Relaxed point defects in Sn3HfO9Ti2B2N2 (P312)

Each is one defect in a periodic cell, named by the atoms that it adds and removes. Nearby atoms may have rearranged, and its site needn't be the most stable one. Unless it was free, the lattice is the bulk crystal's, which may come from another functional.

One N vacancy (B12Hf6N11O54Sn18Ti12, net moment 1 μB), relaxed in r2SCAN:
113
Lattice="-7.6601 -4.4226 0 7.6601 -4.4226 0 0 0 26.8824" pbc="T T T"
Hf 0 -5.897 0
Hf -5.107 -2.948 0
Hf 0 -2.948 0
Hf 5.107 -2.948 0
Hf -2.553 -1.474 0
Hf 2.553 -1.474 0
O -0.867 -7.344 1.167
O -3.419 -5.923 1.166
O 1.687 -5.923 1.166
O -5.927 -4.422 1.166
O -0.82 -4.422 1.166
O 4.286 -4.422 1.167
O -3.42 -2.922 1.167
O 1.687 -2.922 1.166
O -0.866 -1.501 1.166
Sn -2.553 -4.422 2.363
Sn 2.553 -4.422 2.363
Sn 0 0 2.363
Sn -5.094 -5.884 5.228
Sn 0.01 -5.883 5.227
Sn 5.117 -5.881 5.226
O 0.919 -7.453 6.347
O -1.803 -5.885 6.349
O 3.303 -5.883 6.347
O -4.189 -4.31 6.346
O 0.918 -4.312 6.347
O 6.024 -4.31 6.348
O -1.635 -3.031 6.343
O 3.473 -3.032 6.349
O 0.749 -1.46 6.345
Ti 0.012 -8.833 7.335
Ti -2.54 -4.408 7.337
Ti 2.564 -4.408 7.338
Ti -2.54 -7.356 7.48
Ti 2.565 -7.357 7.474
Ti 0.008 -2.938 7.476
O -0.896 -7.457 8.472
O -3.281 -5.882 8.469
O 1.829 -5.884 8.47
O -6.004 -4.311 8.466
O -0.899 -4.308 8.466
O 4.21 -4.311 8.47
O -3.449 -3.033 8.467
O 1.657 -3.033 8.468
O -0.727 -1.46 8.467
Sn -5.098 -5.881 9.58
Sn 0.017 -5.888 9.595
Sn 5.119 -5.884 9.58
B -0.002 -7.405 13.227
B -2.548 -7.362 13.411
B 2.495 -7.337 13.441
N -3.832 -6.617 13.441
N -1.252 -6.631 13.363
N 3.783 -6.62 13.41
B -1.275 -5.161 13.441
B 6.372 -5.165 13.421
B 3.828 -5.146 13.438
N -2.564 -4.416 13.441
N 5.104 -4.415 13.413
B -2.58 -2.946 13.431
N -1.292 -2.218 13.441
B 1.264 -0.742 13.444
N -0.005 -0.008 13.395
B -3.845 -5.138 13.451
N -5.142 -4.389 13.472
N 0.01 -4.445 13.52
N 2.558 -4.414 13.487
B -0.005 -2.958 13.472
B 2.552 -2.936 13.461
N 1.269 -2.213 13.469
B 1.305 -5.141 13.655
Sn 0.001 -5.916 17.288
Sn -2.563 -1.49 17.302
Sn 2.549 -1.491 17.302
O 0.903 -7.487 18.412
O -1.825 -5.912 18.416
O 3.285 -5.913 18.416
O -4.205 -4.342 18.415
O 0.903 -4.341 18.41
O 6.008 -4.341 18.414
O -1.653 -3.062 18.413
O 3.455 -3.063 18.416
O 0.732 -1.49 18.413
Ti -5.113 -2.965 19.408
Ti -0.006 -2.967 19.402
Ti 5.102 -2.961 19.407
Ti -2.559 -4.441 19.545
Ti 2.549 -4.438 19.548
Ti -0.007 -0.017 19.544
O -0.914 -7.484 20.535
O -3.299 -5.914 20.54
O 1.807 -5.914 20.535
O -6.02 -4.341 20.535
O -0.912 -4.341 20.534
O 4.193 -4.341 20.537
O -3.469 -3.062 20.536
O 1.638 -3.062 20.535
O -0.744 -1.492 20.533
Sn -0.007 -5.912 21.655
Sn -2.559 -1.491 21.654
Sn 2.545 -1.491 21.656
Sn -2.554 -4.423 24.519
Sn 2.553 -4.423 24.519
Sn 0 0 24.519
O 0.867 -7.345 25.716
O -1.687 -5.924 25.716
O 3.42 -5.924 25.716
O -4.286 -4.422 25.716
O 0.82 -4.422 25.716
O 5.927 -4.422 25.716
O -1.687 -2.922 25.716
O 3.42 -2.922 25.716
O 0.866 -1.501 25.716
